Relaxed structures from a DFT study of an adlayer of OH on Si-terminated C49-TiSi2(021) (axes a < c < b)

They can include metastable forms and reference structures, such as a clean host or a free molecule. Learned potentials proposed many of the starting structures, and made any amorphous part.

A slab (H8O8Si60Ti30), relaxed in rev-vdW-DF2 with the first 50 atoms held:
106
Lattice="11.7086 0 0 -1.6479 11.592 0 0 0 25" pbc="T T F"
Si 1.822 2.099 6
Si 10.859 4.418 6
Si 8.188 6.736 6
Si 5.517 9.055 6
Si 2.845 11.373 6
Si 8.806 2.053 6.371
Si 6.135 4.371 6.371
Si 3.464 6.689 6.371
Si 0.793 9.008 6.371
Si 9.83 11.326 6.371
Ti 7.108 0.096 7.026
Ti 4.437 2.414 7.026
Ti 1.766 4.732 7.026
Ti -0.906 7.051 7.026
Ti 8.132 9.369 7.026
Ti 11.299 2.226 7.299
Ti 8.627 4.544 7.299
Ti 5.956 6.863 7.299
Ti 3.285 9.181 7.299
Ti 0.614 11.499 7.299
Si 9.6 0.269 7.954
Si 6.929 2.587 7.954
Si 4.258 4.906 7.954
Si 1.586 7.224 7.954
Si -1.085 9.543 7.954
Si 4.876 0.222 8.325
Si 2.205 2.541 8.325
Si -0.466 4.859 8.325
Si 8.571 7.177 8.325
Si 5.9 9.496 8.325
Si 0.732 0.844 9.162
Si 9.77 3.162 9.162
Si 7.098 5.481 9.162
Si 4.427 7.799 9.162
Si 1.756 10.117 9.162
Si 7.717 0.797 9.533
Si 5.045 3.115 9.533
Si 2.374 5.434 9.533
Si -0.297 7.752 9.533
Si 8.74 10.07 9.533
Ti 3.347 1.158 10.188
Ti 0.676 3.477 10.188
Ti 9.713 5.795 10.188
Ti 7.042 8.114 10.188
Ti 4.371 10.432 10.188
Ti 10.209 0.97 10.46
Ti 7.538 3.289 10.46
Ti 4.866 5.607 10.46
Ti 2.195 7.926 10.46
Ti -0.476 10.244 10.46
Si 5.862 1.345 11.118
Si 3.162 3.67 11.123
Si 0.502 5.98 11.126
Si 9.556 8.288 11.128
Si 6.873 10.626 11.112
Si 1.074 1.265 11.455
Si 10.157 3.603 11.489
Si 7.449 5.887 11.465
Si 4.792 8.198 11.459
Si 2.108 10.538 11.473
Si 5.998 4.18 12.344
Si 3.308 6.515 12.332
Si 8.709 1.937 12.376
Si 0.665 8.895 12.379
Si 9.669 11.149 12.353
Si 3.939 1.824 12.717
Si 10.283 6.409 12.743
Si 7.623 8.78 12.729
Si 4.939 11.074 12.724
Si 1.214 4.172 12.806
Ti 11.259 2.146 13.285
Ti 8.548 4.475 13.271
Ti 5.861 6.757 13.297
Ti 3.251 9.08 13.265
Ti 0.487 11.473 13.27
Ti 1.056 6.704 13.634
Ti 6.47 1.958 13.69
Ti 3.783 4.338 13.671
Ti 10.154 8.927 13.704
Ti 7.419 11.317 13.67
Si 8.302 6.897 14.122
Si 2.929 11.507 14.135
Si 2.01 2.312 14.157
Si 5.676 9.2 14.161
Si -0.618 4.721 14.405
Si 6.284 4.427 14.66
Si 3.486 6.824 14.651
Si 9.897 11.437 14.668
Si 9.327 2.611 14.938
Si 1.297 9.591 14.895
O 8.13 1.243 15.06
O 0.133 8.163 15.075
O 5.279 0.898 15.411
O 2.893 3.221 15.378
O 9.013 7.878 15.405
O 6.518 10.116 15.415
H 3.585 2.698 15.832
H 7.231 9.592 15.836
H 8.022 0.918 15.976
H 9.523 7.337 16.039
H 0.038 7.929 16.019
H 5.729 0.379 16.104
O 9.402 2.701 16.621
O 1.423 9.816 16.575
H 10.08 3.323 16.936
H 0.946 10.608 16.876

A slab (H8O8Si60Ti30), relaxed in rev-vdW-DF2 with the first 50 atoms held:
106
Lattice="11.7086 0 0 -1.6479 11.592 0 0 0 25" pbc="T T F"
Si 1.822 2.099 6
Si 10.859 4.418 6
Si 8.188 6.736 6
Si 5.517 9.055 6
Si 2.845 11.373 6
Si 8.806 2.053 6.371
Si 6.135 4.371 6.371
Si 3.464 6.689 6.371
Si 0.793 9.008 6.371
Si 9.83 11.326 6.371
Ti 7.108 0.096 7.026
Ti 4.437 2.414 7.026
Ti 1.766 4.732 7.026
Ti -0.906 7.051 7.026
Ti 8.132 9.369 7.026
Ti 11.299 2.226 7.299
Ti 8.627 4.544 7.299
Ti 5.956 6.863 7.299
Ti 3.285 9.181 7.299
Ti 0.614 11.499 7.299
Si 9.6 0.269 7.954
Si 6.929 2.587 7.954
Si 4.258 4.906 7.954
Si 1.586 7.224 7.954
Si -1.085 9.543 7.954
Si 4.876 0.222 8.325
Si 2.205 2.541 8.325
Si -0.466 4.859 8.325
Si 8.571 7.177 8.325
Si 5.9 9.496 8.325
Si 0.732 0.844 9.162
Si 9.77 3.162 9.162
Si 7.098 5.481 9.162
Si 4.427 7.799 9.162
Si 1.756 10.117 9.162
Si 7.717 0.797 9.533
Si 5.045 3.115 9.533
Si 2.374 5.434 9.533
Si -0.297 7.752 9.533
Si 8.74 10.07 9.533
Ti 3.347 1.158 10.188
Ti 0.676 3.477 10.188
Ti 9.713 5.795 10.188
Ti 7.042 8.114 10.188
Ti 4.371 10.432 10.188
Ti 10.209 0.97 10.46
Ti 7.538 3.289 10.46
Ti 4.866 5.607 10.46
Ti 2.195 7.926 10.46
Ti -0.476 10.244 10.46
Si 5.861 1.343 11.115
Si 3.166 3.666 11.119
Si 0.501 5.982 11.122
Si 9.557 8.287 11.127
Si 6.874 10.626 11.111
Si 1.075 1.261 11.46
Si 10.159 3.602 11.489
Si 7.452 5.886 11.466
Si 4.792 8.196 11.46
Si 2.11 10.539 11.478
Si 6 4.182 12.34
Si 3.307 6.51 12.33
Si 8.712 1.933 12.368
Si 0.667 8.894 12.383
Si 9.671 11.15 12.354
Si 3.933 1.829 12.73
Si 10.285 6.41 12.749
Si 7.624 8.777 12.723
Si 4.94 11.074 12.73
Si 1.208 4.177 12.77
Ti 11.254 2.146 13.292
Ti 8.557 4.471 13.274
Ti 5.863 6.754 13.296
Ti 3.257 9.077 13.267
Ti 0.498 11.463 13.286
Ti 1.056 6.706 13.633
Ti 6.473 1.964 13.668
Ti 3.782 4.336 13.656
Ti 10.145 8.931 13.701
Ti 7.42 11.312 13.672
Si 1.988 2.32 14.14
Si 8.302 6.894 14.122
Si 5.685 9.199 14.164
Si 2.954 11.52 14.157
Si -0.603 4.714 14.406
Si 6.286 4.426 14.656
Si 3.481 6.818 14.65
Si 9.904 11.433 14.67
Si 9.287 2.584 14.946
Si 1.287 9.555 14.906
O 8.095 1.229 15.034
O 0.109 8.17 15.085
O 5.367 0.892 15.416
O 2.868 3.22 15.381
O 8.992 7.893 15.402
O 6.545 10.101 15.405
H 4.756 1.547 15.812
H 7.265 9.576 15.814
H 7.829 0.908 15.921
H 2.302 3.807 15.923
H 0.022 7.918 16.025
H 9.49 7.37 16.06
O 9.36 2.693 16.624
O 1.431 9.63 16.589
H 9.993 3.364 16.93
H 2.194 10.136 16.91

A slab (H8O8Si60Ti30), relaxed in rev-vdW-DF2 with the first 50 atoms held:
106
Lattice="11.7086 0 0 -1.6479 11.592 0 0 0 25" pbc="T T F"
Si 1.822 2.099 6
Si 10.859 4.418 6
Si 8.188 6.736 6
Si 5.517 9.055 6
Si 2.845 11.373 6
Si 8.806 2.053 6.371
Si 6.135 4.371 6.371
Si 3.464 6.689 6.371
Si 0.793 9.008 6.371
Si 9.83 11.326 6.371
Ti 7.108 0.096 7.026
Ti 4.437 2.414 7.026
Ti 1.766 4.732 7.026
Ti -0.906 7.051 7.026
Ti 8.132 9.369 7.026
Ti 11.299 2.226 7.299
Ti 8.627 4.544 7.299
Ti 5.956 6.863 7.299
Ti 3.285 9.181 7.299
Ti 0.614 11.499 7.299
Si 9.6 0.269 7.954
Si 6.929 2.587 7.954
Si 4.258 4.906 7.954
Si 1.586 7.224 7.954
Si -1.085 9.543 7.954
Si 4.876 0.222 8.325
Si 2.205 2.541 8.325
Si -0.466 4.859 8.325
Si 8.571 7.177 8.325
Si 5.9 9.496 8.325
Si 0.732 0.844 9.162
Si 9.77 3.162 9.162
Si 7.098 5.481 9.162
Si 4.427 7.799 9.162
Si 1.756 10.117 9.162
Si 7.717 0.797 9.533
Si 5.045 3.115 9.533
Si 2.374 5.434 9.533
Si -0.297 7.752 9.533
Si 8.74 10.07 9.533
Ti 3.347 1.158 10.188
Ti 0.676 3.477 10.188
Ti 9.713 5.795 10.188
Ti 7.042 8.114 10.188
Ti 4.371 10.432 10.188
Ti 10.209 0.97 10.46
Ti 7.538 3.289 10.46
Ti 4.866 5.607 10.46
Ti 2.195 7.926 10.46
Ti -0.476 10.244 10.46
Si 5.85 1.347 11.111
Si 3.186 3.66 11.112
Si 0.497 5.982 11.115
Si 9.535 8.297 11.118
Si 6.879 10.612 11.12
Si 1.087 1.262 11.466
Si 10.116 3.568 11.46
Si 7.466 5.896 11.476
Si 4.768 8.208 11.461
Si 2.126 10.516 11.461
Si 8.636 1.861 12.345
Si 3.316 6.494 12.336
Si 0.651 8.823 12.307
Si 6.025 4.236 12.369
Si 9.703 11.228 12.396
Si 3.921 1.804 12.726
Si 1.256 4.147 12.725
Si 7.602 8.748 12.75
Si 4.947 11.088 12.722
Si 10.265 6.489 12.791
Ti 11.184 2.182 13.307
Ti 8.581 4.436 13.273
Ti 5.851 6.779 13.255
Ti 3.185 9.066 13.3
Ti 0.598 11.396 13.279
Ti 10.123 9.039 13.553
Ti 6.381 2.036 13.668
Ti 3.785 4.277 13.657
Ti 1.1 6.643 13.663
Ti 7.456 11.23 13.699
Si 5.617 9.201 14.132
Si 1.944 2.257 14.16
Si 11.019 4.619 14.159
Si 8.315 6.928 14.247
Si 3.022 11.52 14.166
Si 0.811 9.111 14.624
Si 8.849 2.144 14.66
Si 3.603 6.735 14.654
Si 0.252 0.205 14.808
Si 6.599 4.935 14.891
O 5.415 3.558 15.035
O 9.171 10.328 15.087
O 5.53 0.829 15.411
O 2.713 3.22 15.411
O 0.202 5.524 15.397
O 6.316 10.198 15.411
H 6.254 0.301 15.807
H 2.095 3.846 15.84
H 5.107 3.251 15.913
O 8.614 7.422 15.861
H -0.354 6.107 15.952
H 6.849 9.676 16.041
H 9.123 9.925 15.977
H 8.113 6.821 16.459
O 6.883 5.164 16.566
H 7.463 4.473 16.937

A slab (H8O8Si60Ti30), relaxed in rev-vdW-DF2 with the first 50 atoms held:
106
Lattice="11.7086 0 0 -1.6479 11.592 0 0 0 25" pbc="T T F"
Si 1.822 2.099 6
Si 10.859 4.418 6
Si 8.188 6.736 6
Si 5.517 9.055 6
Si 2.845 11.373 6
Si 8.806 2.053 6.371
Si 6.135 4.371 6.371
Si 3.464 6.689 6.371
Si 0.793 9.008 6.371
Si 9.83 11.326 6.371
Ti 7.108 0.096 7.026
Ti 4.437 2.414 7.026
Ti 1.766 4.732 7.026
Ti -0.906 7.051 7.026
Ti 8.132 9.369 7.026
Ti 11.299 2.226 7.299
Ti 8.627 4.544 7.299
Ti 5.956 6.863 7.299
Ti 3.285 9.181 7.299
Ti 0.614 11.499 7.299
Si 9.6 0.269 7.954
Si 6.929 2.587 7.954
Si 4.258 4.906 7.954
Si 1.586 7.224 7.954
Si -1.085 9.543 7.954
Si 4.876 0.222 8.325
Si 2.205 2.541 8.325
Si -0.466 4.859 8.325
Si 8.571 7.177 8.325
Si 5.9 9.496 8.325
Si 0.732 0.844 9.162
Si 9.77 3.162 9.162
Si 7.098 5.481 9.162
Si 4.427 7.799 9.162
Si 1.756 10.117 9.162
Si 7.717 0.797 9.533
Si 5.045 3.115 9.533
Si 2.374 5.434 9.533
Si -0.297 7.752 9.533
Si 8.74 10.07 9.533
Ti 3.347 1.158 10.188
Ti 0.676 3.477 10.188
Ti 9.713 5.795 10.188
Ti 7.042 8.114 10.188
Ti 4.371 10.432 10.188
Ti 10.209 0.97 10.46
Ti 7.538 3.289 10.46
Ti 4.866 5.607 10.46
Ti 2.195 7.926 10.46
Ti -0.476 10.244 10.46
Si 5.861 1.343 11.114
Si 3.167 3.665 11.118
Si 0.5 5.981 11.122
Si 9.557 8.286 11.121
Si 6.877 10.625 11.117
Si 1.077 1.259 11.459
Si 10.16 3.6 11.489
Si 7.454 5.89 11.464
Si 4.787 8.194 11.464
Si 2.114 10.539 11.48
Si 6.001 4.184 12.338
Si 3.307 6.508 12.333
Si 8.716 1.93 12.376
Si 0.67 8.889 12.372
Si 9.667 11.155 12.353
Si 3.936 1.829 12.732
Si 7.622 8.778 12.722
Si 4.939 11.079 12.725
Si 1.211 4.173 12.764
Si 10.278 6.411 12.758
Ti 11.259 2.141 13.29
Ti 8.555 4.479 13.265
Ti 5.876 6.743 13.298
Ti 3.247 9.078 13.281
Ti 0.504 11.46 13.285
Ti 1.051 6.7 13.634
Ti 6.478 1.967 13.663
Ti 3.783 4.334 13.656
Ti 10.15 8.939 13.675
Ti 7.416 11.309 13.694
Si 1.991 2.317 14.139
Si 5.672 9.181 14.135
Si 8.321 6.911 14.159
Si 2.957 11.522 14.159
Si -0.597 4.702 14.397
Si 6.288 4.42 14.654
Si 3.482 6.814 14.654
Si 9.91 11.43 14.669
Si 9.302 2.636 14.937
Si 1.23 9.537 14.919
O 0.07 8.152 15.048
O 8.102 1.267 15.061
O 5.379 0.887 15.431
O 2.864 3.222 15.383
O 9.077 7.906 15.401
O 6.577 10.005 15.407
H 4.773 1.559 15.808
H 8.444 8.54 15.798
H 2.293 3.811 15.918
H -0.234 7.905 15.944
H 7.8 1.128 15.981
H 6.022 10.398 16.106
O 9.349 2.744 16.62
O 1.343 9.634 16.599
H 9.886 3.488 16.939
H 1.91 10.349 16.926

A slab (H10O10Si60Ti30), relaxed in rev-vdW-DF2 with the first 50 atoms held:
110
Lattice="11.7086 0 0 -1.6479 11.592 0 0 0 25" pbc="T T F"
Si 1.822 2.099 6
Si 10.859 4.418 6
Si 8.188 6.736 6
Si 5.517 9.055 6
Si 2.845 11.373 6
Si 8.806 2.053 6.371
Si 6.135 4.371 6.371
Si 3.464 6.689 6.371
Si 0.793 9.008 6.371
Si 9.83 11.326 6.371
Ti 7.108 0.096 7.026
Ti 4.437 2.414 7.026
Ti 1.766 4.732 7.026
Ti -0.906 7.051 7.026
Ti 8.132 9.369 7.026
Ti 11.299 2.226 7.299
Ti 8.627 4.544 7.299
Ti 5.956 6.863 7.299
Ti 3.285 9.181 7.299
Ti 0.614 11.499 7.299
Si 9.6 0.269 7.954
Si 6.929 2.587 7.954
Si 4.258 4.906 7.954
Si 1.586 7.224 7.954
Si -1.085 9.543 7.954
Si 4.876 0.222 8.325
Si 2.205 2.541 8.325
Si -0.466 4.859 8.325
Si 8.571 7.177 8.325
Si 5.9 9.496 8.325
Si 0.732 0.844 9.162
Si 9.77 3.162 9.162
Si 7.098 5.481 9.162
Si 4.427 7.799 9.162
Si 1.756 10.117 9.162
Si 7.717 0.797 9.533
Si 5.045 3.115 9.533
Si 2.374 5.434 9.533
Si -0.297 7.752 9.533
Si 8.74 10.07 9.533
Ti 3.347 1.158 10.188
Ti 0.676 3.477 10.188
Ti 9.713 5.795 10.188
Ti 7.042 8.114 10.188
Ti 4.371 10.432 10.188
Ti 10.209 0.97 10.46
Ti 7.538 3.289 10.46
Ti 4.866 5.607 10.46
Ti 2.195 7.926 10.46
Ti -0.476 10.244 10.46
Si 5.867 1.344 11.126
Si 3.172 3.67 11.124
Si 0.493 5.991 11.124
Si 9.548 8.292 11.131
Si 6.884 10.619 11.118
Si 1.078 1.258 11.444
Si 10.139 3.596 11.471
Si 7.457 5.872 11.469
Si 4.777 8.199 11.461
Si 2.104 10.53 11.46
Si 3.295 6.52 12.337
Si 8.716 1.904 12.394
Si 6.01 4.167 12.354
Si 0.641 8.899 12.388
Si 9.697 11.178 12.397
Si 7.598 8.752 12.724
Si 4.957 11.061 12.72
Si 3.956 1.841 12.759
Si 1.214 4.199 12.754
Si 10.271 6.42 12.755
Ti 11.275 2.186 13.222
Ti 0.533 11.486 13.234
Ti 8.583 4.441 13.289
Ti 5.855 6.743 13.284
Ti 3.203 9.102 13.262
Ti 1.045 6.728 13.644
Ti 6.507 1.941 13.717
Ti 3.79 4.363 13.669
Ti 10.093 8.95 13.698
Ti 7.461 11.239 13.697
Si 1.996 2.344 14.129
Si 8.275 6.856 14.126
Si 5.609 9.157 14.142
Si 2.975 11.519 14.131
Si -0.605 4.739 14.393
Si 6.302 4.423 14.668
Si 3.478 6.86 14.658
Si 0.296 0.374 14.937
Si 1.171 9.725 14.94
Si 9.493 2.531 14.96
O 8.269 1.19 15.112
O 0.099 8.242 15.106
O 9.194 10.546 15.1
O 5.403 0.846 15.395
O 2.793 3.284 15.372
O 9.019 7.777 15.433
O 6.386 10.048 15.446
H 2.187 3.887 15.85
H 9.616 7.181 15.93
H 5.871 0.285 16.041
H 8.108 0.923 16.039
H 6.963 9.443 15.952
H 9.084 10.295 16.04
H 0.008 8.025 16.055
O 0.462 0.596 16.61
O 1.305 9.924 16.616
O 9.656 2.608 16.659
H 10.004 3.468 16.95
H 0.933 10.772 16.92
H -0.153 1.275 16.953

A slab (H10O10Si60Ti30), relaxed in rev-vdW-DF2 with the first 50 atoms held:
110
Lattice="11.7086 0 0 -1.6479 11.592 0 0 0 25" pbc="T T F"
Si 1.822 2.099 6
Si 10.859 4.418 6
Si 8.188 6.736 6
Si 5.517 9.055 6
Si 2.845 11.373 6
Si 8.806 2.053 6.371
Si 6.135 4.371 6.371
Si 3.464 6.689 6.371
Si 0.793 9.008 6.371
Si 9.83 11.326 6.371
Ti 7.108 0.096 7.026
Ti 4.437 2.414 7.026
Ti 1.766 4.732 7.026
Ti -0.906 7.051 7.026
Ti 8.132 9.369 7.026
Ti 11.299 2.226 7.299
Ti 8.627 4.544 7.299
Ti 5.956 6.863 7.299
Ti 3.285 9.181 7.299
Ti 0.614 11.499 7.299
Si 9.6 0.269 7.954
Si 6.929 2.587 7.954
Si 4.258 4.906 7.954
Si 1.586 7.224 7.954
Si -1.085 9.543 7.954
Si 4.876 0.222 8.325
Si 2.205 2.541 8.325
Si -0.466 4.859 8.325
Si 8.571 7.177 8.325
Si 5.9 9.496 8.325
Si 0.732 0.844 9.162
Si 9.77 3.162 9.162
Si 7.098 5.481 9.162
Si 4.427 7.799 9.162
Si 1.756 10.117 9.162
Si 7.717 0.797 9.533
Si 5.045 3.115 9.533
Si 2.374 5.434 9.533
Si -0.297 7.752 9.533
Si 8.74 10.07 9.533
Ti 3.347 1.158 10.188
Ti 0.676 3.477 10.188
Ti 9.713 5.795 10.188
Ti 7.042 8.114 10.188
Ti 4.371 10.432 10.188
Ti 10.209 0.97 10.46
Ti 7.538 3.289 10.46
Ti 4.866 5.607 10.46
Ti 2.195 7.926 10.46
Ti -0.476 10.244 10.46
Si 5.871 1.34 11.116
Si 3.166 3.674 11.121
Si 0.494 5.986 11.128
Si 9.549 8.293 11.13
Si 6.883 10.619 11.119
Si 1.066 1.265 11.451
Si 10.15 3.589 11.48
Si 7.459 5.877 11.466
Si 4.773 8.197 11.462
Si 2.113 10.526 11.457
Si 6.009 4.177 12.345
Si 3.289 6.517 12.338
Si 8.721 1.901 12.391
Si 0.642 8.895 12.383
Si 9.697 11.181 12.404
Si 3.956 1.846 12.712
Si 7.6 8.75 12.717
Si 4.953 11.064 12.74
Si 1.208 4.195 12.786
Si 10.271 6.426 12.753
Ti 0.554 11.483 13.208
Ti 11.261 2.178 13.283
Ti 8.585 4.445 13.274
Ti 5.853 6.744 13.281
Ti 3.207 9.102 13.277
Ti 1.038 6.73 13.649
Ti 6.501 1.963 13.675
Ti 3.799 4.353 13.656
Ti 10.086 8.955 13.699
Ti 7.457 11.229 13.698
Si 2.009 2.322 14.119
Si 8.271 6.852 14.125
Si 5.618 9.157 14.143
Si 2.984 11.55 14.139
Si -0.615 4.755 14.398
Si 6.317 4.43 14.661
Si 3.477 6.843 14.658
Si 1.196 9.708 14.91
Si 0.356 0.338 14.963
Si 9.442 2.45 14.998
O 8.175 1.171 15.071
O 0.07 8.275 15.112
O 9.197 10.564 15.112
O 5.385 0.917 15.409
O 2.883 3.176 15.386
O 8.996 7.781 15.435
O 6.437 10.02 15.432
H 4.772 1.575 15.799
H 7.038 9.406 15.898
H 7.874 0.878 15.956
H 2.316 3.731 15.959
H 9.58 7.189 15.953
H -0.01 8.038 16.058
H 9.074 10.331 16.055
O 0.652 0.452 16.62
O 1.276 9.939 16.609
O 9.407 2.66 16.663
H 2.179 10.074 16.942
H -0.19 11.548 16.875
H 10.127 3.222 16.995

A slab (H10O10Si60Ti30), relaxed in rev-vdW-DF2 with the first 50 atoms held:
110
Lattice="11.7086 0 0 -1.6479 11.592 0 0 0 25" pbc="T T F"
Si 1.822 2.099 6
Si 10.859 4.418 6
Si 8.188 6.736 6
Si 5.517 9.055 6
Si 2.845 11.373 6
Si 8.806 2.053 6.371
Si 6.135 4.371 6.371
Si 3.464 6.689 6.371
Si 0.793 9.008 6.371
Si 9.83 11.326 6.371
Ti 7.108 0.096 7.026
Ti 4.437 2.414 7.026
Ti 1.766 4.732 7.026
Ti -0.906 7.051 7.026
Ti 8.132 9.369 7.026
Ti 11.299 2.226 7.299
Ti 8.627 4.544 7.299
Ti 5.956 6.863 7.299
Ti 3.285 9.181 7.299
Ti 0.614 11.499 7.299
Si 9.6 0.269 7.954
Si 6.929 2.587 7.954
Si 4.258 4.906 7.954
Si 1.586 7.224 7.954
Si -1.085 9.543 7.954
Si 4.876 0.222 8.325
Si 2.205 2.541 8.325
Si -0.466 4.859 8.325
Si 8.571 7.177 8.325
Si 5.9 9.496 8.325
Si 0.732 0.844 9.162
Si 9.77 3.162 9.162
Si 7.098 5.481 9.162
Si 4.427 7.799 9.162
Si 1.756 10.117 9.162
Si 7.717 0.797 9.533
Si 5.045 3.115 9.533
Si 2.374 5.434 9.533
Si -0.297 7.752 9.533
Si 8.74 10.07 9.533
Ti 3.347 1.158 10.188
Ti 0.676 3.477 10.188
Ti 9.713 5.795 10.188
Ti 7.042 8.114 10.188
Ti 4.371 10.432 10.188
Ti 10.209 0.97 10.46
Ti 7.538 3.289 10.46
Ti 4.866 5.607 10.46
Ti 2.195 7.926 10.46
Ti -0.476 10.244 10.46
Si 5.853 1.338 11.108
Si 3.166 3.656 11.131
Si 0.503 5.971 11.107
Si 9.551 8.3 11.125
Si 6.861 10.614 11.117
Si 4.824 8.197 11.444
Si 1.07 1.249 11.482
Si 10.162 3.629 11.49
Si 7.456 5.913 11.473
Si 2.116 10.554 11.464
Si 8.715 1.967 12.318
Si 6.001 4.229 12.331
Si 3.339 6.518 12.336
Si 0.703 8.872 12.376
Si 9.666 11.183 12.427
Si 10.303 6.424 12.743
Si 3.964 1.817 12.753
Si 1.225 4.149 12.804
Si 7.624 8.848 12.799
Si 4.92 11.086 12.765
Ti 3.25 9.066 13.173
Ti 11.248 2.19 13.34
Ti 8.555 4.516 13.299
Ti 5.867 6.792 13.328
Ti 0.538 11.426 13.282
Ti 6.5 2.028 13.551
Ti 1.089 6.643 13.569
Ti 7.372 11.405 13.558
Ti 3.778 4.314 13.665
Ti 10.233 8.919 13.654
Si 8.363 6.984 14.125
Si 2.025 2.273 14.175
Si 5.656 9.301 14.245
Si 2.992 11.5 14.208
Si -0.615 4.774 14.395
Si 6.265 4.431 14.651
Si 3.513 6.853 14.657
Si 11.336 0.393 14.946
Si 9.172 2.579 14.907
Si 1.673 9.19 14.949
O 7.954 1.248 15.019
O 0.282 8.076 15.106
O -0.799 10.7 15.074
O 2.854 3.269 15.377
O 9.098 8.038 15.389
O 8.332 11.053 15.515
H 8.444 10.116 15.78
O 5.094 0.171 15.857
H 7.805 0.915 15.928
H 3.508 2.799 15.931
O 5.647 9.729 15.919
H -0.247 10.558 15.891
H 0.15 7.675 15.989
H 9.56 7.521 16.078
H 4.213 11.175 16.066
H 5.299 8.993 16.458
O 1.361 9.874 16.479
O 9.262 2.704 16.585
H 2.017 10.593 16.647
H 9.911 3.367 16.875

A slab (H10O10Si60Ti30), relaxed in rev-vdW-DF2 with the first 50 atoms held:
110
Lattice="11.7086 0 0 -1.6479 11.592 0 0 0 25" pbc="T T F"
Si 1.822 2.099 6
Si 10.859 4.418 6
Si 8.188 6.736 6
Si 5.517 9.055 6
Si 2.845 11.373 6
Si 8.806 2.053 6.371
Si 6.135 4.371 6.371
Si 3.464 6.689 6.371
Si 0.793 9.008 6.371
Si 9.83 11.326 6.371
Ti 7.108 0.096 7.026
Ti 4.437 2.414 7.026
Ti 1.766 4.732 7.026
Ti -0.906 7.051 7.026
Ti 8.132 9.369 7.026
Ti 11.299 2.226 7.299
Ti 8.627 4.544 7.299
Ti 5.956 6.863 7.299
Ti 3.285 9.181 7.299
Ti 0.614 11.499 7.299
Si 9.6 0.269 7.954
Si 6.929 2.587 7.954
Si 4.258 4.906 7.954
Si 1.586 7.224 7.954
Si -1.085 9.543 7.954
Si 4.876 0.222 8.325
Si 2.205 2.541 8.325
Si -0.466 4.859 8.325
Si 8.571 7.177 8.325
Si 5.9 9.496 8.325
Si 0.732 0.844 9.162
Si 9.77 3.162 9.162
Si 7.098 5.481 9.162
Si 4.427 7.799 9.162
Si 1.756 10.117 9.162
Si 7.717 0.797 9.533
Si 5.045 3.115 9.533
Si 2.374 5.434 9.533
Si -0.297 7.752 9.533
Si 8.74 10.07 9.533
Ti 3.347 1.158 10.188
Ti 0.676 3.477 10.188
Ti 9.713 5.795 10.188
Ti 7.042 8.114 10.188
Ti 4.371 10.432 10.188
Ti 10.209 0.97 10.46
Ti 7.538 3.289 10.46
Ti 4.866 5.607 10.46
Ti 2.195 7.926 10.46
Ti -0.476 10.244 10.46
Si 5.869 1.338 11.12
Si 3.172 3.669 11.12
Si 0.495 5.989 11.124
Si 9.55 8.292 11.129
Si 6.882 10.618 11.122
Si 1.081 1.252 11.448
Si 10.146 3.596 11.468
Si 7.459 5.875 11.466
Si 4.772 8.199 11.468
Si 2.109 10.527 11.47
Si 6.01 4.171 12.346
Si 3.295 6.518 12.34
Si 8.72 1.905 12.385
Si 0.64 8.896 12.386
Si 9.693 11.18 12.398
Si 3.958 1.837 12.734
Si 7.597 8.751 12.72
Si 4.951 11.065 12.737
Si 1.219 4.196 12.758
Si 10.269 6.42 12.762
Ti 11.275 2.186 13.224
Ti 0.543 11.478 13.249
Ti 8.586 4.438 13.274
Ti 5.866 6.732 13.284
Ti 3.202 9.099 13.295
Ti 1.037 6.723 13.647
Ti 6.506 1.959 13.677
Ti 3.797 4.355 13.658
Ti 10.078 8.958 13.694
Ti 7.449 11.25 13.7
Si 2.001 2.333 14.117
Si 8.294 6.841 14.139
Si 5.629 9.142 14.139
Si 2.989 11.537 14.162
Si -0.595 4.732 14.382
Si 6.314 4.423 14.662
Si 3.476 6.844 14.662
Si 0.294 0.388 14.941
Si 9.478 2.546 14.953
Si 1.119 9.693 14.972
O 8.228 1.229 15.104
O 0.034 8.222 15.068
O 9.153 10.599 15.105
O 5.449 0.885 15.419
O 2.841 3.221 15.382
O 9.023 7.785 15.426
O 6.453 9.973 15.457
H 4.849 1.514 15.87
H 2.258 3.815 15.9
H 8.322 8.294 15.881
H 7.924 1.104 16.025
H -0.242 7.953 15.967
H 5.804 10.421 16.035
H 8.934 10.441 16.046
O 0.471 0.612 16.616
O 1.226 9.899 16.642
O 9.622 2.643 16.652
H 9.939 3.517 16.939
H 0.796 10.721 16.946
H -0.132 1.3 16.962
